Relaxed structures from a DFT study of the etch step (*Si)2(*SiH)Si(NH2) + HF(g) + H2O(g) → (*Si)2SiF(NH2) + *SiH2 + H2O(g) (HF breaking the Si-Si dimer bond, with H2O as the proton's relay) on Si(100)-(2×1), with one NH2 and one H on each dimer, and every NH2 on the same side of the row

They can include metastable forms, forms that only their symmetry keeps from distorting, and reference structures, such as a clean host or a free molecule. Many lattices were held, and may come from another functional. Learned potentials proposed many of the starting structures, and made any amorphous part.

A slab (1 F, 31 H, 4 N, 1 O and 56 Si atoms), relaxed in r2SCAN+rVV10 with the first 32 atoms held:
93
Lattice="10.8715 0 0 0 10.8715 0 0 0 27.5" pbc="T T F"
H 0.806 0.806 6.005
H 6.239 0.804 6
H 1.912 1.912 6.005
H 7.35 1.914 6
H 3.524 3.524 6.005
H 8.957 3.522 6
H 4.63 4.63 6.005
H 10.068 4.632 6
H 0.804 6.239 6
H 6.242 6.242 6.005
H 7.348 7.348 6.005
H 1.914 7.35 6
H 3.522 8.957 6
H 8.959 8.959 6.005
H 4.632 10.068 6
H 10.066 10.066 6.005
Si 0 0 6.928
Si 5.436 0 6.928
Si 2.718 2.718 6.928
Si 8.154 2.718 6.928
Si 0 5.436 6.928
Si 5.436 5.436 6.928
Si 2.718 8.154 6.928
Si 8.154 8.154 6.928
Si 4.077 1.359 8.287
Si 9.513 1.359 8.287
Si 1.359 4.077 8.287
Si 6.795 4.077 8.287
Si 4.077 6.795 8.287
Si 9.513 6.795 8.287
Si 1.359 9.513 8.287
Si 6.795 9.513 8.287
Si 8.131 0.023 9.641
Si 5.457 2.696 9.643
Si 10.847 2.742 9.642
Si 8.175 5.415 9.641
Si 2.695 5.459 9.642
Si 0.023 8.13 9.641
Si 5.412 8.177 9.643
Si 2.743 10.847 9.639
Si 1.359 1.356 10.909
Si 4.077 4.08 10.919
Si 6.796 6.796 10.917
Si 9.512 9.509 10.914
Si 6.794 1.359 11.077
Si 9.51 4.079 11.079
Si 1.361 6.795 11.079
Si 4.075 9.513 11.08
Si 2.721 2.708 12.227
Si 5.442 5.436 12.236
Si 8.156 8.152 12.235
Si 0.011 10.86 12.224
Si 8.154 2.716 12.475
Si 10.87 5.438 12.477
Si 2.726 8.145 12.479
Si 5.445 10.863 12.475
Si 9.596 1.28 13.698
Si 4.008 1.425 13.713
Si 1.422 3.988 13.709
Si 6.73 4.154 13.726
Si 4.175 6.733 13.728
Si 9.438 6.866 13.726
Si 6.878 9.439 13.727
Si 1.293 9.578 13.719
Si 2.207 0.513 14.92
Si 4.922 3.231 14.92
Si 3.199 4.944 14.915
Si 10.362 8.666 14.935
Si 0.478 2.22 14.957
Si 7.655 5.936 14.953
Si 5.971 7.661 14.989
Si 8.669 10.391 14.957
H 2.592 0.143 16.322
H 5.307 2.828 16.312
H 8.04 5.558 16.344
H 10.741 8.29 16.334
N 10.771 2.693 16.52
N 2.627 5.35 16.548
N 8.372 0.062 16.59
H 1.662 5.665 16.568
N 5.715 8.142 16.633
H 7.804 0.898 16.673
H 5.123 8.941 16.819
H 10.21 2.005 17.011
H 3.197 6.058 17.007
H 0.532 3.151 17.163
H 8.008 10.232 17.226
H 5.573 7.411 17.323
H 3.101 4.131 17.745
H 3.964 2.877 18.099
F 5.319 5.517 18.051
H 4.747 4.762 18.303
O 3.656 3.713 18.464

A slab (1 F, 31 H, 4 N, 1 O and 56 Si atoms), relaxed in r2SCAN+rVV10 with the first 32 atoms held:
93
Lattice="10.8715 0 0 0 10.8715 0 0 0 27.5" pbc="T T F"
H 0.806 0.806 6.005
H 6.239 0.804 6
H 1.912 1.912 6.005
H 7.35 1.914 6
H 3.524 3.524 6.005
H 8.957 3.522 6
H 4.63 4.63 6.005
H 10.068 4.632 6
H 0.804 6.239 6
H 6.242 6.242 6.005
H 7.348 7.348 6.005
H 1.914 7.35 6
H 3.522 8.957 6
H 8.959 8.959 6.005
H 4.632 10.068 6
H 10.066 10.066 6.005
Si 0 0 6.928
Si 5.436 0 6.928
Si 2.718 2.718 6.928
Si 8.154 2.718 6.928
Si 0 5.436 6.928
Si 5.436 5.436 6.928
Si 2.718 8.154 6.928
Si 8.154 8.154 6.928
Si 4.077 1.359 8.287
Si 9.513 1.359 8.287
Si 1.359 4.077 8.287
Si 6.795 4.077 8.287
Si 4.077 6.795 8.287
Si 9.513 6.795 8.287
Si 1.359 9.513 8.287
Si 6.795 9.513 8.287
Si 8.13 0.024 9.641
Si 5.455 2.697 9.646
Si 10.87 2.733 9.643
Si 8.163 5.421 9.641
Si 2.692 5.46 9.645
Si 0.02 8.13 9.639
Si 5.422 8.154 9.642
Si 2.735 10.866 9.635
Si 4.072 4.079 10.925
Si 9.51 9.51 10.913
Si 1.39 1.378 10.954
Si 9.522 4.085 11.037
Si 6.775 6.767 10.96
Si 4.074 9.512 11.026
Si 6.794 1.361 11.078
Si 1.353 6.796 11.079
Si 8.149 8.15 12.237
Si 0.008 10.87 12.223
Si 2.755 2.748 12.303
Si 5.4 5.398 12.301
Si 8.185 2.739 12.434
Si 2.721 8.187 12.433
Si 5.424 10.834 12.435
Si 10.851 5.43 12.461
Si 9.59 1.293 13.685
Si 4.029 1.375 13.728
Si 1.382 4.005 13.738
Si 6.769 4.127 13.736
Si 4.147 6.807 13.706
Si 9.435 6.867 13.723
Si 6.875 9.455 13.715
Si 1.288 9.585 13.71
Si 2.193 0.51 14.927
Si 10.352 8.677 14.914
Si 8.679 10.394 14.94
Si 0.451 2.217 14.982
Si 5.671 2.476 14.999
Si 2.73 5.46 14.979
Si 7.648 5.945 14.951
Si 5.965 7.681 14.97
H 6.718 1.416 15.121
F 3.75 4.573 15.912
N 1.718 6.388 15.981
H 2.57 0.109 16.327
H 10.66 8.376 16.346
H 5.326 2.806 16.406
H 8.021 5.593 16.355
H 0.86 6.031 16.374
H 1.986 7.269 16.392
N 10.738 2.646 16.547
N 5.686 8.166 16.616
N 8.465 10.845 16.614
H 7.745 0.662 16.801
H 5.188 9.03 16.783
H 10.071 1.989 16.941
H 0.587 2.871 17.231
H 3.134 3.46 17.303
H 5.403 7.465 17.288
H 8.351 10.073 17.261
H 2.87 1.998 17.644
O 2.588 2.892 17.864

A slab (1 F, 31 H, 4 N, 1 O and 56 Si atoms), relaxed in r2SCAN+rVV10 with the first 32 atoms held:
93
Lattice="10.8715 0 0 0 10.8715 0 0 0 27.5" pbc="T T F"
H 0.806 0.806 6.005
H 6.239 0.804 6
H 1.912 1.912 6.005
H 7.35 1.914 6
H 3.524 3.524 6.005
H 8.957 3.522 6
H 4.63 4.63 6.005
H 10.068 4.632 6
H 0.804 6.239 6
H 6.242 6.242 6.005
H 7.348 7.348 6.005
H 1.914 7.35 6
H 3.522 8.957 6
H 8.959 8.959 6.005
H 4.632 10.068 6
H 10.066 10.066 6.005
Si 0 0 6.928
Si 5.436 0 6.928
Si 2.718 2.718 6.928
Si 8.154 2.718 6.928
Si 0 5.436 6.928
Si 5.436 5.436 6.928
Si 2.718 8.154 6.928
Si 8.154 8.154 6.928
Si 4.077 1.359 8.287
Si 9.513 1.359 8.287
Si 1.359 4.077 8.287
Si 6.795 4.077 8.287
Si 4.077 6.795 8.287
Si 9.513 6.795 8.287
Si 1.359 9.513 8.287
Si 6.795 9.513 8.287
Si 8.125 0.024 9.639
Si 5.454 2.695 9.643
Si 10.854 2.74 9.642
Si 8.179 5.415 9.642
Si 2.695 5.453 9.642
Si 0.021 8.128 9.642
Si 5.412 8.183 9.639
Si 2.74 10.853 9.643
Si 1.367 1.368 10.924
Si 4.068 4.068 10.923
Si 6.796 6.804 10.909
Si 9.503 9.511 10.909
Si 6.788 1.355 11.079
Si 9.522 4.079 11.076
Si 1.357 6.786 11.075
Si 4.08 9.519 11.079
Si 5.44 5.438 12.211
Si 8.155 8.152 12.24
Si 10.869 10.868 12.212
Si 2.727 2.709 12.268
Si 5.435 0.001 12.494
Si 8.159 2.716 12.458
Si 0.018 5.418 12.489
Si 2.72 8.149 12.458
Si 9.593 1.29 13.7
Si 6.727 4.151 13.685
Si 4.146 6.714 13.699
Si 9.449 6.858 13.715
Si 6.869 9.438 13.737
Si 1.285 9.58 13.686
Si 4.015 1.421 13.768
Si 1.442 3.994 13.768
Si 2.204 0.469 14.934
Si 4.967 3.232 14.934
Si 7.643 5.938 14.909
Si 5.921 7.641 14.937
Si 10.369 8.664 14.909
Si 8.666 10.386 14.937
Si 0.503 2.171 14.975
Si 3.265 4.932 14.975
H 2.49 0.013 16.322
H 5.424 2.946 16.322
H 8.001 5.562 16.316
H 10.745 8.306 16.316
N 8.221 0.07 16.557
N 0.025 2.4 16.642
N 3.035 5.412 16.642
N 5.365 8.085 16.557
O 5.29 0.144 16.67
H 6.263 0.281 16.664
H 5.153 10.043 16.664
H 8.829 0.825 16.874
H 10.337 3.217 16.856
H 2.217 5.971 16.854
H 4.609 7.478 16.873
H 0.775 2.321 17.322
H 3.114 4.663 17.322
H 6.087 8.051 17.272
H 8.255 10.22 17.272
H 4.296 1.141 17.365
F 3.663 1.774 17.737

A slab (1 F, 31 H, 4 N, 1 O and 56 Si atoms), relaxed in r2SCAN+rVV10 with the first 32 atoms held:
93
Lattice="10.8715 0 0 0 10.8715 0 0 0 27.5" pbc="T T F"
H 0.806 0.806 6.005
H 6.239 0.804 6
H 1.912 1.912 6.005
H 7.35 1.914 6
H 3.524 3.524 6.005
H 8.957 3.522 6
H 4.63 4.63 6.005
H 10.068 4.632 6
H 0.804 6.239 6
H 6.242 6.242 6.005
H 7.348 7.348 6.005
H 1.914 7.35 6
H 3.522 8.957 6
H 8.959 8.959 6.005
H 4.632 10.068 6
H 10.066 10.066 6.005
Si 0 0 6.928
Si 5.436 0 6.928
Si 2.718 2.718 6.928
Si 8.154 2.718 6.928
Si 0 5.436 6.928
Si 5.436 5.436 6.928
Si 2.718 8.154 6.928
Si 8.154 8.154 6.928
Si 4.077 1.359 8.287
Si 9.513 1.359 8.287
Si 1.359 4.077 8.287
Si 6.795 4.077 8.287
Si 4.077 6.795 8.287
Si 9.513 6.795 8.287
Si 1.359 9.513 8.287
Si 6.795 9.513 8.287
Si 8.13 0.027 9.639
Si 5.46 2.7 9.643
Si 10.845 2.742 9.639
Si 8.172 5.412 9.643
Si 2.7 5.459 9.643
Si 0.028 8.132 9.641
Si 5.412 8.172 9.642
Si 2.739 10.844 9.641
Si 1.351 1.354 10.907
Si 4.083 4.084 10.923
Si 6.787 6.789 10.923
Si 9.518 9.52 10.907
Si 6.798 1.365 11.078
Si 9.507 4.073 11.078
Si 1.368 6.797 11.079
Si 4.074 9.504 11.079
Si 10.865 0.006 12.24
Si 2.716 2.708 12.21
Si 8.164 8.155 12.209
Si 5.443 5.429 12.266
Si 8.162 2.71 12.491
Si 0.007 5.432 12.459
Si 2.725 8.147 12.497
Si 5.44 10.865 12.459
Si 4.004 1.424 13.691
Si 1.435 3.995 13.692
Si 9.448 6.867 13.691
Si 6.877 9.436 13.691
Si 1.283 9.59 13.723
Si 9.589 1.283 13.751
Si 6.735 4.137 13.75
Si 4.155 6.717 13.772
Si 2.216 0.515 14.924
Si 4.926 3.192 14.926
Si 7.679 5.947 14.927
Si 10.358 8.655 14.923
Si 0.521 2.234 14.968
Si 3.218 4.894 14.951
Si 5.978 7.655 14.951
Si 8.638 10.35 14.967
H 2.599 0.143 16.325
H 5.238 2.766 16.32
H 8.106 5.637 16.321
H 10.728 8.273 16.325
N 0.258 2.743 16.619
N 2.837 5.248 16.635
N 5.625 8.039 16.635
N 8.134 10.61 16.62
H 7.548 0.549 16.797
H 10.326 3.341 16.788
H 2.428 6.161 16.805
H 4.71 8.443 16.806
H 2.216 4.552 17.046
H 6.317 8.666 17.042
H 0.26 2.014 17.322
H 8.862 10.588 17.323
H 4.599 5.186 17.468
H 5.691 6.278 17.47
F 7.318 3.557 17.665
H 6.633 4.243 17.681
O 5.533 5.343 17.725

A slab (1 F, 31 H, 4 N, 1 O and 56 Si atoms), relaxed in r2SCAN+rVV10 with the first 32 atoms held:
93
Lattice="10.8715 0 0 0 10.8715 0 0 0 27.5" pbc="T T F"
H 0.806 0.806 6.005
H 6.239 0.804 6
H 1.912 1.912 6.005
H 7.35 1.914 6
H 3.524 3.524 6.005
H 8.957 3.522 6
H 4.63 4.63 6.005
H 10.068 4.632 6
H 0.804 6.239 6
H 6.242 6.242 6.005
H 7.348 7.348 6.005
H 1.914 7.35 6
H 3.522 8.957 6
H 8.959 8.959 6.005
H 4.632 10.068 6
H 10.066 10.066 6.005
Si 0 0 6.928
Si 5.436 0 6.928
Si 2.718 2.718 6.928
Si 8.154 2.718 6.928
Si 0 5.436 6.928
Si 5.436 5.436 6.928
Si 2.718 8.154 6.928
Si 8.154 8.154 6.928
Si 4.077 1.359 8.287
Si 9.513 1.359 8.287
Si 1.359 4.077 8.287
Si 6.795 4.077 8.287
Si 4.077 6.795 8.287
Si 9.513 6.795 8.287
Si 1.359 9.513 8.287
Si 6.795 9.513 8.287
Si 8.13 0.021 9.638
Si 5.455 2.695 9.645
Si 10.853 2.741 9.64
Si 8.178 5.414 9.643
Si 2.694 5.457 9.641
Si 0.024 8.128 9.644
Si 5.412 8.181 9.637
Si 2.739 10.852 9.645
Si 1.359 1.364 10.923
Si 4.072 4.078 10.921
Si 6.793 6.802 10.909
Si 9.508 9.511 10.914
Si 6.796 1.354 11.075
Si 9.525 4.079 11.075
Si 1.361 6.788 11.081
Si 4.075 9.509 11.078
Si 5.433 5.449 12.221
Si 8.157 8.147 12.235
Si 10.868 10.867 12.229
Si 2.708 2.729 12.25
Si 8.168 2.712 12.457
Si 0.018 5.422 12.489
Si 2.728 8.138 12.476
Si 5.442 10.86 12.477
Si 9.59 1.288 13.722
Si 4.012 1.43 13.713
Si 6.742 4.156 13.669
Si 4.165 6.724 13.737
Si 9.448 6.859 13.716
Si 6.869 9.425 13.733
Si 1.287 9.573 13.699
Si 1.441 4.003 13.773
Si 2.212 0.483 14.918
Si 4.972 3.235 14.891
Si 7.65 5.927 14.915
Si 10.362 8.665 14.92
Si 8.648 10.38 14.949
Si 0.507 2.181 14.982
Si 3.273 4.926 14.983
Si 5.956 7.648 14.992
H 4.978 0.374 16.042
H 2.568 0.076 16.311
H 5.41 2.923 16.28
H 8.028 5.524 16.307
H 10.734 8.3 16.324
N 8.152 0.013 16.574
N 5.679 8.101 16.635
N 0.047 2.389 16.654
N 3.099 5.312 16.667
H 6.317 0.393 16.823
H 5.369 9.044 16.849
O 5.335 0.292 16.938
H 10.312 3.17 16.877
H 8.808 0.677 16.983
H 2.399 5.984 16.954
H 5.207 7.424 17.224
H 8.065 10.099 17.215
H 0.805 2.351 17.328
H 3.134 4.536 17.319
H 4.35 1.388 17.666
F 3.672 1.995 17.967

A slab (1 F, 31 H, 4 N, 1 O and 56 Si atoms), relaxed in r2SCAN+rVV10 with the first 32 atoms held:
93
Lattice="10.8715 0 0 0 10.8715 0 0 0 27.5" pbc="T T F"
H 0.806 0.806 6.005
H 6.239 0.804 6
H 1.912 1.912 6.005
H 7.35 1.914 6
H 3.524 3.524 6.005
H 8.957 3.522 6
H 4.63 4.63 6.005
H 10.068 4.632 6
H 0.804 6.239 6
H 6.242 6.242 6.005
H 7.348 7.348 6.005
H 1.914 7.35 6
H 3.522 8.957 6
H 8.959 8.959 6.005
H 4.632 10.068 6
H 10.066 10.066 6.005
Si 0 0 6.928
Si 5.436 0 6.928
Si 2.718 2.718 6.928
Si 8.154 2.718 6.928
Si 0 5.436 6.928
Si 5.436 5.436 6.928
Si 2.718 8.154 6.928
Si 8.154 8.154 6.928
Si 4.077 1.359 8.287
Si 9.513 1.359 8.287
Si 1.359 4.077 8.287
Si 6.795 4.077 8.287
Si 4.077 6.795 8.287
Si 9.513 6.795 8.287
Si 1.359 9.513 8.287
Si 6.795 9.513 8.287
Si 8.131 0.023 9.643
Si 5.458 2.696 9.643
Si 10.847 2.741 9.641
Si 8.176 5.413 9.64
Si 2.695 5.459 9.643
Si 0.024 8.13 9.641
Si 5.413 8.177 9.641
Si 2.74 10.849 9.64
Si 1.356 1.357 10.913
Si 4.077 4.08 10.919
Si 6.796 6.795 10.914
Si 9.513 9.51 10.915
Si 6.794 1.36 11.08
Si 9.511 4.077 11.077
Si 1.361 6.796 11.08
Si 4.076 9.513 11.077
Si 2.72 2.711 12.228
Si 5.442 5.438 12.235
Si 8.16 8.146 12.231
Si 0.006 10.864 12.232
Si 8.157 2.714 12.478
Si 0.002 5.431 12.474
Si 2.728 8.149 12.478
Si 5.44 10.866 12.476
Si 9.585 1.274 13.716
Si 4.006 1.429 13.718
Si 1.419 3.981 13.715
Si 6.729 4.153 13.722
Si 4.171 6.732 13.727
Si 9.446 6.863 13.72
Si 6.873 9.432 13.714
Si 1.289 9.575 13.72
Si 2.212 0.504 14.931
Si 4.923 3.236 14.921
Si 3.199 4.943 14.914
Si 7.655 5.94 14.943
Si 10.356 8.667 14.926
Si 0.485 2.19 14.969
Si 5.967 7.664 14.987
Si 8.632 10.383 14.96
H 2.592 0.138 16.334
H 5.308 2.845 16.315
H 8.041 5.556 16.336
H 10.739 8.284 16.322
N 8.091 0.03 16.519
N 10.841 2.458 16.611
N 2.659 5.348 16.555
H 1.681 5.617 16.608
N 5.714 8.167 16.627
H 10.035 3.054 16.759
H 5.078 8.937 16.796
H 3.212 6.078 16.999
H 8.758 0.53 17.095
H 7.576 10.222 17.067
H 0.671 2.654 17.315
H 5.589 7.443 17.328
H 3.178 4.149 17.744
H 4.154 2.976 18.077
F 5.24 5.697 18.273
H 4.714 4.886 18.446
O 3.723 3.74 18.477

A slab (1 F, 29 H, 4 N and 56 Si atoms), relaxed in r2SCAN+rVV10 with the first 32 atoms held:
90
Lattice="10.8715 0 0 0 10.8715 0 0 0 27.5" pbc="T T F"
H 0.806 0.806 6.005
H 6.239 0.804 6
H 1.912 1.912 6.005
H 7.35 1.914 6
H 3.524 3.524 6.005
H 8.957 3.522 6
H 4.63 4.63 6.005
H 10.068 4.632 6
H 0.804 6.239 6
H 6.242 6.242 6.005
H 7.348 7.348 6.005
H 1.914 7.35 6
H 3.522 8.957 6
H 8.959 8.959 6.005
H 4.632 10.068 6
H 10.066 10.066 6.005
Si 0 0 6.928
Si 5.436 0 6.928
Si 2.718 2.718 6.928
Si 8.154 2.718 6.928
Si 0 5.436 6.928
Si 5.436 5.436 6.928
Si 2.718 8.154 6.928
Si 8.154 8.154 6.928
Si 4.077 1.359 8.287
Si 9.513 1.359 8.287
Si 1.359 4.077 8.287
Si 6.795 4.077 8.287
Si 4.077 6.795 8.287
Si 9.513 6.795 8.287
Si 1.359 9.513 8.287
Si 6.795 9.513 8.287
Si 8.129 0.025 9.641
Si 5.456 2.697 9.645
Si 10.87 2.733 9.642
Si 8.161 5.422 9.64
Si 2.693 5.46 9.645
Si 0.021 8.131 9.639
Si 5.422 8.155 9.643
Si 2.737 10.863 9.637
Si 4.074 4.08 10.925
Si 9.509 9.51 10.912
Si 1.391 1.379 10.953
Si 9.518 4.084 11.033
Si 6.774 6.768 10.962
Si 4.074 9.507 11.032
Si 6.793 1.36 11.078
Si 1.355 6.797 11.078
Si 8.147 8.154 12.237
Si 0.01 10.869 12.219
Si 2.757 2.748 12.301
Si 5.402 5.398 12.303
Si 8.183 2.739 12.433
Si 2.724 8.176 12.444
Si 5.422 10.836 12.437
Si 10.846 5.432 12.452
Si 9.591 1.293 13.681
Si 4.03 1.379 13.731
Si 1.379 4.014 13.726
Si 6.767 4.124 13.737
Si 4.147 6.788 13.725
Si 9.435 6.868 13.719
Si 6.874 9.458 13.719
Si 1.29 9.587 13.708
Si 2.198 0.508 14.929
Si 7.651 5.943 14.947
Si 10.349 8.681 14.907
Si 8.68 10.399 14.94
Si 0.465 2.217 14.958
Si 5.661 2.487 15.01
Si 2.722 5.441 15.003
Si 5.968 7.679 14.971
H 6.712 1.43 15.133
F 3.665 4.518 15.953
N 1.712 6.409 15.974
H 2.558 0.12 16.331
H 0.796 6.123 16.284
H 1.964 7.319 16.325
H 10.656 8.38 16.34
H 5.311 2.832 16.409
H 8.028 5.593 16.351
N 10.746 2.662 16.526
N 5.698 8.165 16.62
N 8.479 10.859 16.616
H 7.771 0.692 16.791
H 5.209 9.035 16.786
H 10.163 1.963 16.978
H 0.529 3.054 17.193
H 5.39 7.463 17.282
H 8.328 10.087 17.257

A slab (1 F, 29 H, 4 N and 56 Si atoms), relaxed in r2SCAN+rVV10 with the first 32 atoms held:
90
Lattice="10.8715 0 0 0 10.8715 0 0 0 27.5" pbc="T T F"
H 0.806 0.806 6.005
H 6.239 0.804 6
H 1.912 1.912 6.005
H 7.35 1.914 6
H 3.524 3.524 6.005
H 8.957 3.522 6
H 4.63 4.63 6.005
H 10.068 4.632 6
H 0.804 6.239 6
H 6.242 6.242 6.005
H 7.348 7.348 6.005
H 1.914 7.35 6
H 3.522 8.957 6
H 8.959 8.959 6.005
H 4.632 10.068 6
H 10.066 10.066 6.005
Si 0 0 6.928
Si 5.436 0 6.928
Si 2.718 2.718 6.928
Si 8.154 2.718 6.928
Si 0 5.436 6.928
Si 5.436 5.436 6.928
Si 2.718 8.154 6.928
Si 8.154 8.154 6.928
Si 4.077 1.359 8.287
Si 9.513 1.359 8.287
Si 1.359 4.077 8.287
Si 6.795 4.077 8.287
Si 4.077 6.795 8.287
Si 9.513 6.795 8.287
Si 1.359 9.513 8.287
Si 6.795 9.513 8.287
Si 8.129 0.025 9.641
Si 5.456 2.697 9.645
Si 10.87 2.733 9.642
Si 8.16 5.422 9.64
Si 2.693 5.46 9.645
Si 0.021 8.131 9.639
Si 5.422 8.154 9.643
Si 2.736 10.863 9.637
Si 4.075 4.081 10.925
Si 9.51 9.512 10.912
Si 1.391 1.379 10.953
Si 9.517 4.083 11.032
Si 6.773 6.767 10.963
Si 4.074 9.507 11.032
Si 6.792 1.36 11.078
Si 1.355 6.798 11.078
Si 0.01 -0.001 12.221
Si 8.148 8.154 12.236
Si 2.759 2.748 12.3
Si 5.4 5.399 12.306
Si 8.183 2.738 12.433
Si 10.844 5.432 12.45
Si 2.724 8.177 12.444
Si 5.422 10.836 12.437
Si 9.589 1.293 13.683
Si 4.031 1.379 13.731
Si 1.377 4.011 13.72
Si 6.768 4.124 13.738
Si 4.144 6.79 13.729
Si 9.435 6.868 13.718
Si 6.874 9.457 13.717
Si 1.292 9.589 13.708
Si 2.198 0.51 14.931
Si 7.652 5.943 14.948
Si 10.352 8.68 14.906
Si 8.679 10.396 14.94
Si 0.462 2.219 14.959
Si 5.668 2.481 15.009
Si 2.724 5.432 15
Si 5.969 7.679 14.972
H 6.72 1.422 15.116
F 3.687 4.501 15.922
N 1.72 6.368 16.007
H 2.558 0.121 16.332
H 0.784 6.096 16.265
H 1.953 7.288 16.346
H 10.664 8.374 16.338
H 5.328 2.813 16.414
H 8.031 5.593 16.352
N 10.744 2.679 16.524
N 5.708 8.169 16.621
N 8.476 10.856 16.615
H 7.767 0.69 16.788
H 5.211 9.035 16.786
H 10.152 1.991 16.98
H 0.532 3.066 17.188
H 5.411 7.468 17.288
H 8.322 10.084 17.255

A slab (1 F, 29 H, 4 N and 56 Si atoms), relaxed in r2SCAN+rVV10 with the first 32 atoms held:
90
Lattice="10.8715 0 0 0 10.8715 0 0 0 27.5" pbc="T T F"
H 0.806 0.806 6.005
H 6.239 0.804 6
H 1.912 1.912 6.005
H 7.35 1.914 6
H 3.524 3.524 6.005
H 8.957 3.522 6
H 4.63 4.63 6.005
H 10.068 4.632 6
H 0.804 6.239 6
H 6.242 6.242 6.005
H 7.348 7.348 6.005
H 1.914 7.35 6
H 3.522 8.957 6
H 8.959 8.959 6.005
H 4.632 10.068 6
H 10.066 10.066 6.005
Si 0 0 6.928
Si 5.436 0 6.928
Si 2.718 2.718 6.928
Si 8.154 2.718 6.928
Si 0 5.436 6.928
Si 5.436 5.436 6.928
Si 2.718 8.154 6.928
Si 8.154 8.154 6.928
Si 4.077 1.359 8.287
Si 9.513 1.359 8.287
Si 1.359 4.077 8.287
Si 6.795 4.077 8.287
Si 4.077 6.795 8.287
Si 9.513 6.795 8.287
Si 1.359 9.513 8.287
Si 6.795 9.513 8.287
Si 8.128 0.024 9.642
Si -0.001 2.733 9.642
Si 5.455 2.696 9.645
Si 8.163 5.42 9.639
Si 2.693 5.46 9.646
Si 0.021 8.13 9.638
Si 5.422 8.155 9.642
Si 2.735 10.865 9.637
Si 4.072 4.078 10.926
Si 9.51 9.51 10.91
Si 1.39 1.38 10.956
Si 9.518 4.079 11.033
Si 6.777 6.766 10.957
Si 4.074 9.511 11.03
Si 6.789 1.359 11.08
Si 1.356 6.799 11.079
Si 8.147 8.152 12.234
Si 0.006 10.87 12.22
Si 2.753 2.752 12.308
Si 5.406 5.396 12.296
Si 8.185 2.732 12.433
Si 2.726 8.184 12.441
Si 5.417 10.837 12.442
Si 10.848 5.429 12.45
Si 9.598 1.295 13.688
Si 4.024 1.383 13.74
Si 1.382 4.024 13.739
Si 6.766 4.118 13.732
Si 4.154 6.793 13.709
Si 9.436 6.864 13.712
Si 6.878 9.46 13.716
Si 1.287 9.589 13.71
Si 2.193 0.504 14.947
Si 7.648 5.942 14.936
Si 10.352 8.671 14.905
Si 8.687 10.392 14.939
Si 0.482 2.22 14.974
Si 5.667 2.481 15.014
Si 2.75 5.447 15.003
Si 5.968 7.683 14.965
H 6.72 1.422 15.122
F 3.709 4.511 15.919
N 1.795 6.46 15.983
H 2.555 0.11 16.346
H 8.032 5.587 16.34
H 2.097 7.371 16.293
H 10.656 8.365 16.337
H 5.334 2.821 16.418
H 0.958 6.161 16.46
N 0.096 2.658 16.611
N 5.692 8.168 16.613
N 8.485 10.819 16.621
H 10.437 3.51 16.741
H 7.833 0.7 16.813
H 5.263 9.068 16.783
H 10.542 1.921 17.164
H 8.275 10.042 17.239
H 5.338 7.483 17.267

A slab (1 F, 29 H, 4 N and 56 Si atoms), relaxed in r2SCAN+rVV10 with the first 32 atoms held:
90
Lattice="10.8715 0 0 0 10.8715 0 0 0 27.5" pbc="T T F"
H 0.806 0.806 6.005
H 6.239 0.804 6
H 1.912 1.912 6.005
H 7.35 1.914 6
H 3.524 3.524 6.005
H 8.957 3.522 6
H 4.63 4.63 6.005
H 10.068 4.632 6
H 0.804 6.239 6
H 6.242 6.242 6.005
H 7.348 7.348 6.005
H 1.914 7.35 6
H 3.522 8.957 6
H 8.959 8.959 6.005
H 4.632 10.068 6
H 10.066 10.066 6.005
Si 0 0 6.928
Si 5.436 0 6.928
Si 2.718 2.718 6.928
Si 8.154 2.718 6.928
Si 0 5.436 6.928
Si 5.436 5.436 6.928
Si 2.718 8.154 6.928
Si 8.154 8.154 6.928
Si 4.077 1.359 8.287
Si 9.513 1.359 8.287
Si 1.359 4.077 8.287
Si 6.795 4.077 8.287
Si 4.077 6.795 8.287
Si 9.513 6.795 8.287
Si 1.359 9.513 8.287
Si 6.795 9.513 8.287
Si 8.129 0.025 9.641
Si 5.456 2.696 9.645
Si 10.87 2.734 9.643
Si 8.161 5.422 9.64
Si 2.693 5.46 9.645
Si 0.02 8.131 9.639
Si 5.422 8.155 9.642
Si 2.737 10.864 9.637
Si 4.073 4.079 10.925
Si 9.509 9.51 10.912
Si 1.39 1.379 10.953
Si 9.518 4.084 11.034
Si 6.774 6.767 10.961
Si 4.074 9.508 11.031
Si 6.793 1.36 11.079
Si 1.354 6.797 11.078
Si 8.146 8.153 12.236
Si 0.009 10.869 12.22
Si 2.756 2.748 12.302
Si 5.402 5.397 12.303
Si 8.183 2.739 12.435
Si 2.724 8.177 12.442
Si 5.422 10.836 12.437
Si 10.846 5.433 12.454
Si 9.591 1.293 13.682
Si 4.029 1.378 13.731
Si 1.381 4.015 13.727
Si 6.766 4.123 13.739
Si 4.147 6.789 13.721
Si 9.432 6.869 13.719
Si 6.873 9.457 13.718
Si 1.29 9.586 13.707
Si 2.198 0.506 14.929
Si 7.648 5.944 14.949
Si 10.348 8.682 14.906
Si 8.678 10.399 14.939
Si 0.465 2.218 14.958
Si 5.66 2.485 15.011
Si 2.725 5.445 15.002
Si 5.965 7.68 14.97
H 6.711 1.427 15.134
F 3.672 4.529 15.953
N 1.713 6.411 15.971
H 2.559 0.114 16.33
H 0.796 6.128 16.281
H 1.97 7.318 16.329
H 10.652 8.379 16.34
H 5.308 2.831 16.409
H 8.027 5.594 16.353
N 10.746 2.665 16.526
N 5.687 8.169 16.617
N 8.479 10.854 16.616
H 7.769 0.684 16.794
H 5.187 9.035 16.775
H 10.164 1.965 16.976
H 0.524 3.059 17.193
H 5.379 7.468 17.279
H 8.332 10.079 17.254
